Relaxed crystal structures

Al2Si6C7O (Pmc21), relaxed in r2SCAN:
{"group": "Pmc2_1", "cell": {"a": 3.11, "b": 21.396, "c": 5.061}, "sites": [["O", "2a", 0, 0.0403, 0], ["Al", "2a", 0, 0.0442, 0.3794], ["C", "2b", 0.5, 0.9164, -0.0021], ["Al", "2b", 0.5, 0.9128, 0.3772], ["C", "2b", 0.5, 0.1706, 0.0223], ["Si", "2b", 0.5, 0.1681, 0.3936], ["C", "2a", 0, 0.2938, 0.0196], ["Si", "2a", 0, 0.2927, 0.3956], ["C", "2b", 0.5, 0.4177, 0.0195], ["Si", "2b", 0.5, 0.4171, 0.3955], ["C", "2a", 0, 0.7906, 0.0202], ["Si", "2a", 0, 0.7892, 0.3959], ["C", "2b", 0.5, 0.6661, 0.0196], ["Si", "2b", 0.5, 0.6653, 0.3956], ["C", "2a", 0, 0.5418, 0.0195], ["Si", "2a", 0, 0.5413, 0.3955]]}

Al2Si34C35O (Pmm2), relaxed in r2SCAN:
{"group": "Pmm2", "cell": {"a": 9.252, "b": 9.259, "c": 8.731}, "sites": [["O", "1a", 0, 0, -0.0161], ["Al", "2e", 0.1727, 0, 0.1287], ["Si", "2g", 0, 0.1734, 0.8674], ["C", "2e", 0.3381, 0, -0.0071], ["C", "2g", 0, 0.3305, 0.0008], ["C", "4i", 0.3335, 0.333, 0.0004], ["Si", "1c", 0.5, 0, 0.122], ["Si", "4i", 0.1677, 0.333, 0.1272], ["Si", "2h", 0.5, 0.3329, 0.1257], ["C", "4i", 0.1647, 0.1733, 0.2543], ["C", "2f", 0.1661, 0.5, 0.2493], ["C", "2h", 0.5, 0.1663, 0.25], ["C", "1d", 0.5, 0.5, 0.2506], ["Si", "2g", 0, 0.1692, 0.3763], ["Si", "1b", 0, 0.5, 0.3757], ["Si", "4i", 0.3323, 0.1675, 0.3747], ["Si", "2f", 0.3327, 0.5, 0.375], ["C", "1a", 0, 0, 0.4998], ["C", "2e", 0.3329, 0, 0.4996], ["C", "2g", 0, 0.3347, 0.5032], ["C", "4i", 0.3334, 0.3339, 0.5008], ["Si", "2e", 0.1665, 0, 0.6231], ["Si", "1c", 0.5, 0, 0.6241], ["Si", "4i", 0.167, 0.3346, 0.6253], ["Si", "2h", 0.5, 0.3344, 0.6249], ["C", "4i", 0.1667, 0.1655, 0.7509], ["C", "2f", 0.1673, 0.5, 0.752], ["C", "2h", 0.5, 0.1683, 0.7471], ["C", "1d", 0.5, 0.5, 0.751], ["Si", "1b", 0, 0.5, 0.8749], ["Si", "4i", 0.3356, 0.1663, 0.8749], ["Si", "2f", 0.3341, 0.5, 0.8766]]}

Si34B2C35O (Pmm2), relaxed in r2SCAN:
{"group": "Pmm2", "cell": {"a": 9.234, "b": 9.154, "c": 8.676}, "sites": [["O", "1a", 0, 0, -0.0361], ["B", "2e", 0.2052, 0, 0.1524], ["Si", "2g", 0, 0.1632, 0.8716], ["C", "2e", 0.3252, 0, 0.0128], ["C", "2g", 0, 0.328, 0.0009], ["C", "4i", 0.3336, 0.334, 0.0003], ["Si", "1c", 0.5, 0, 0.128], ["Si", "4i", 0.1681, 0.3285, 0.1245], ["Si", "2h", 0.5, 0.3337, 0.1254], ["C", "4i", 0.1694, 0.153, 0.2418], ["C", "2f", 0.1667, 0.5, 0.2488], ["C", "2h", 0.5, 0.1673, 0.2516], ["C", "1d", 0.5, 0.5, 0.2511], ["Si", "2g", 0, 0.1592, 0.3674], ["Si", "1b", 0, 0.5, 0.3729], ["Si", "4i", 0.3334, 0.1653, 0.3748], ["Si", "2f", 0.333, 0.5, 0.3749], ["C", "1a", 0, 0, 0.5011], ["C", "2e", 0.3345, 0, 0.5018], ["C", "2g", 0, 0.3299, 0.4948], ["C", "4i", 0.3327, 0.3324, 0.5002], ["Si", "2e", 0.1672, 0, 0.6245], ["Si", "1c", 0.5, 0, 0.6281], ["Si", "4i", 0.1656, 0.3321, 0.6234], ["Si", "2h", 0.5, 0.3313, 0.6263], ["C", "4i", 0.1669, 0.1659, 0.751], ["C", "2f", 0.1654, 0.5, 0.749], ["C", "2h", 0.5, 0.1647, 0.7555], ["C", "1d", 0.5, 0.5, 0.7493], ["Si", "1b", 0, 0.5, 0.8755], ["Si", "4i", 0.3316, 0.1649, 0.8805], ["Si", "2f", 0.3329, 0.5, 0.8741]]}

Al2Si34C35O (Amm2), relaxed in r2SCAN:
{"group": "Amm2", "cell": {"a": 27.776, "b": 6.165, "c": 8.735}, "sites": [["O", "2a", 0, 0, -0.0168], ["C", "2a", 0, 0, 0.4831], ["Al", "4d", 0, 0.2582, 0.1218], ["C", "8f", 0.058, 0.2488, 0.2512], ["Si", "4c", 0.0563, 0, 0.3739], ["Si", "4c", 0.059, 0, 0.8643], ["C", "4c", 0.1107, 0, 0.0012], ["C", "4c", 0.1122, 0, 0.5002], ["Si", "8f", 0.1122, 0.252, 0.1252], ["C", "8f", 0.1678, 0.2498, 0.2498], ["Si", "4c", 0.1674, 0, 0.3751], ["Si", "4c", 0.1673, 0, 0.8743], ["C", "4c", 0.2226, 0, 0.0002], ["C", "4c", 0.223, 0, 0.5], ["Si", "8f", 0.223, 0.2503, 0.1251], ["C", "8f", 0.2784, 0.25, 0.25], ["Si", "4c", 0.2784, 0, 0.375], ["Si", "4c", 0.2782, 0, 0.8748], ["C", "4c", 0.3336, 0, 0], ["C", "4c", 0.3338, 0, 0.5], ["Si", "8f", 0.3338, 0.2501, 0.125], ["C", "8f", 0.3892, 0.25, 0.25], ["Si", "4c", 0.3892, 0, 0.375], ["Si", "4c", 0.3891, 0, 0.8749], ["C", "4c", 0.4446, 0, 0], ["C", "4c", 0.4446, 0, 0.5], ["Si", "8f", 0.4446, 0.25, 0.125], ["C", "4e", 0.5, 0.25, 0.25], ["Si", "2b", 0.5, 0, 0.375], ["Si", "2b", 0.5, 0, 0.8749]]}

Al2Si34C35O (Pmm2), relaxed in r2SCAN:
{"group": "Pmm2", "cell": {"a": 9.252, "b": 18.516, "c": 4.366}, "sites": [["O", "1a", 0, 0, -0.0304], ["C", "2e", 0.3377, 0, -0.0186], ["Al", "2e", 0.1714, 0, 0.2485], ["Si", "1c", 0.5, 0, 0.2384], ["C", "4i", 0.1648, 0.0863, 0.5068], ["C", "2h", 0.5, 0.0842, 0.4908], ["Si", "2g", 0, 0.0887, 0.7348], ["Si", "4i", 0.3347, 0.0836, 0.7459], ["C", "2g", 0, 0.1662, 0.0054], ["C", "4i", 0.3335, 0.1671, -0.001], ["Si", "4i", 0.1679, 0.1677, 0.252], ["Si", "2h", 0.5, 0.1673, 0.2475], ["C", "4i", 0.1668, 0.251, 0.4999], ["C", "2h", 0.5, 0.2504, 0.4999], ["Si", "2g", 0, 0.2506, 0.749], ["Si", "4i", 0.3334, 0.2504, 0.7501], ["C", "2g", 0, 0.3334, 0.0005], ["C", "4i", 0.3334, 0.3337, 0.0002], ["Si", "4i", 0.1669, 0.3339, 0.2502], ["Si", "2h", 0.5, 0.3336, 0.2503], ["C", "4i", 0.1667, 0.417, 0.5002], ["C", "2h", 0.5, 0.4168, 0.5002], ["Si", "2g", 0, 0.4168, 0.7497], ["Si", "4i", 0.3334, 0.4168, 0.7501], ["C", "1b", 0, 0.5, 0.0003], ["C", "2f", 0.3333, 0.5, 0.0002], ["Si", "2f", 0.1667, 0.5, 0.2501], ["Si", "1d", 0.5, 0.5, 0.2501]]}

Al2Si34C35O (Pm), relaxed in r2SCAN:
{"group": "Pm", "cell": {"a": 5.345, "b": 9.259, "c": 15.113, "beta": 90.05}, "sites": [["O", "1a", 0.0201, 0, 0.9945], ["C", "2c", -0.0035, 0.331, 0.0003], ["C", "2c", 0.4954, 0.1717, 0.0026], ["C", "1b", 0.4989, 0.5, 0.0001], ["Al", "1a", 0.0026, 0, 0.1305], ["Si", "2c", -0.0022, 0.3341, 0.1268], ["Si", "2c", 0.5, 0.1685, 0.1271], ["Si", "1b", 0.4978, 0.5, 0.1261], ["C", "1a", 0.349, 0, 0.1675], ["C", "2c", 0.3299, 0.3346, 0.1675], ["C", "2c", 0.8279, 0.1741, 0.167], ["C", "1b", 0.8315, 0.5, 0.1664], ["Si", "1a", 0.3361, 0, 0.2911], ["Si", "2c", 0.3321, 0.3338, 0.2921], ["Si", "2c", 0.8326, 0.1675, 0.2911], ["Si", "1b", 0.8321, 0.5, 0.2918], ["C", "1a", 0.6683, 0, 0.3336], ["C", "2c", 0.6656, 0.3338, 0.3339], ["C", "2c", 0.1667, 0.1665, 0.3331], ["C", "1b", 0.1653, 0.5, 0.3338], ["Si", "1a", 0.6674, 0, 0.4579], ["Si", "2c", 0.6664, 0.3335, 0.4583], ["Si", "2c", 0.1666, 0.1666, 0.4577], ["Si", "1b", 0.1663, 0.5, 0.4582], ["C", "1a", 0.0003, 0, 0.4997], ["C", "2c", 0.0003, 0.3334, 0.4998], ["C", "2c", 0.5, 0.1666, 0.4998], ["C", "1b", 0.4996, 0.5, 0.5004], ["Si", "1a", 0.0001, 0, 0.6241], ["Si", "2c", 0.0003, 0.3335, 0.6242], ["Si", "2c", 0.5006, 0.1666, 0.6244], ["Si", "1b", 0.5003, 0.5, 0.6249], ["C", "1a", 0.3326, 0, 0.666], ["C", "2c", 0.3333, 0.3331, 0.6667], ["C", "2c", 0.8348, 0.1675, 0.6657], ["C", "1b", 0.8338, 0.5, 0.6666], ["Si", "1a", 0.3382, 0, 0.7904], ["Si", "2c", 0.3344, 0.3338, 0.7912], ["Si", "2c", 0.8327, 0.1663, 0.7902], ["Si", "1b", 0.833, 0.5, 0.7913], ["C", "1a", 0.671, 0, 0.8279], ["C", "2c", 0.6669, 0.3331, 0.8333], ["C", "2c", 0.1669, 0.1654, 0.8338], ["C", "1b", 0.1664, 0.5, 0.8334], ["Al", "1a", 0.6618, 0, 0.9563], ["Si", "2c", 0.6629, 0.3338, 0.9585], ["Si", "2c", 0.1786, 0.1745, 0.9565], ["Si", "1b", 0.1667, 0.5, 0.9583]]}

Al2Si34C35O (Amm2), relaxed in HSEsol:
{"group": "Amm2", "cell": {"a": 9.205, "b": 18.419, "c": 8.689}, "sites": [["O", "2a", 0, 0, -0.017], ["Al", "4c", 0.1726, 0, 0.1289], ["Si", "4d", 0, 0.0861, 0.8679], ["C", "4c", 0.3381, 0, -0.0072], ["C", "4d", 0, 0.1646, 0.0011], ["C", "8f", 0.3333, 0.1666, 0.0002], ["Si", "2b", 0.5, 0, 0.122], ["Si", "8f", 0.1676, 0.1668, 0.1271], ["Si", "4e", 0.5, 0.1664, 0.1255], ["C", "8f", 0.1648, 0.0869, 0.2547], ["C", "8f", 0.1667, 0.2507, 0.2508], ["C", "4e", 0.5, 0.0831, 0.2498], ["C", "4e", 0.5, 0.2496, 0.2508], ["Si", "4d", 0, 0.0848, 0.3763], ["Si", "4d", 0, 0.2505, 0.3753], ["Si", "8f", 0.3327, 0.0838, 0.3748], ["Si", "8f", 0.3334, 0.25, 0.3758], ["C", "2a", 0, 0, 0.4996], ["C", "4c", 0.3331, 0, 0.4995], ["C", "4d", 0, 0.168, 0.5031], ["C", "8f", 0.3335, 0.1669, 0.501], ["Si", "4c", 0.1666, 0, 0.6229], ["Si", "2b", 0.5, 0, 0.6242], ["Si", "8f", 0.167, 0.167, 0.6254], ["Si", "4e", 0.5, 0.1673, 0.625], ["C", "8f", 0.1666, 0.0826, 0.7506], ["C", "4e", 0.5, 0.0842, 0.7473], ["Si", "8f", 0.3355, 0.0832, 0.8747]]}

Al2Si34C35O (Fmm2), relaxed in r2SCAN:
{"group": "Fmm2", "cell": {"a": 18.506, "b": 18.515, "c": 8.732}, "sites": [["O", "4a", 0, 0, -0.0159], ["Al", "8d", 0.0866, 0, 0.1287], ["Si", "8c", 0, 0.0865, 0.8677], ["C", "4a", 0, 0, 0.4997], ["C", "8d", 0.1698, 0, -0.0069], ["C", "8c", 0, 0.1648, 0.001], ["C", "16e", 0.1665, 0.1667, -0.0001], ["Si", "8d", 0.2501, 0, 0.1231], ["Si", "16e", 0.0838, 0.1667, 0.127], ["Si", "16e", 0.2497, 0.1668, 0.1253], ["C", "16e", 0.0823, 0.0868, 0.2542], ["C", "16e", 0.0834, 0.2506, 0.2508], ["C", "16e", 0.2493, 0.0837, 0.2486], ["C", "8b", 0.25, 0.25, 0.2508], ["Si", "8c", 0, 0.0847, 0.376], ["Si", "8c", 0, 0.2503, 0.3753], ["Si", "16e", 0.166, 0.0838, 0.3748], ["Si", "16e", 0.1667, 0.25, 0.3758], ["C", "8d", 0.1659, 0, 0.4997], ["C", "8c", 0, 0.1678, 0.5032], ["C", "16e", 0.1669, 0.1667, 0.5014], ["Si", "8d", 0.0831, 0, 0.6231], ["Si", "16e", 0.0836, 0.1671, 0.6256], ["C", "16e", 0.0834, 0.0826, 0.751], ["Si", "16e", 0.1681, 0.0831, 0.8749]]}
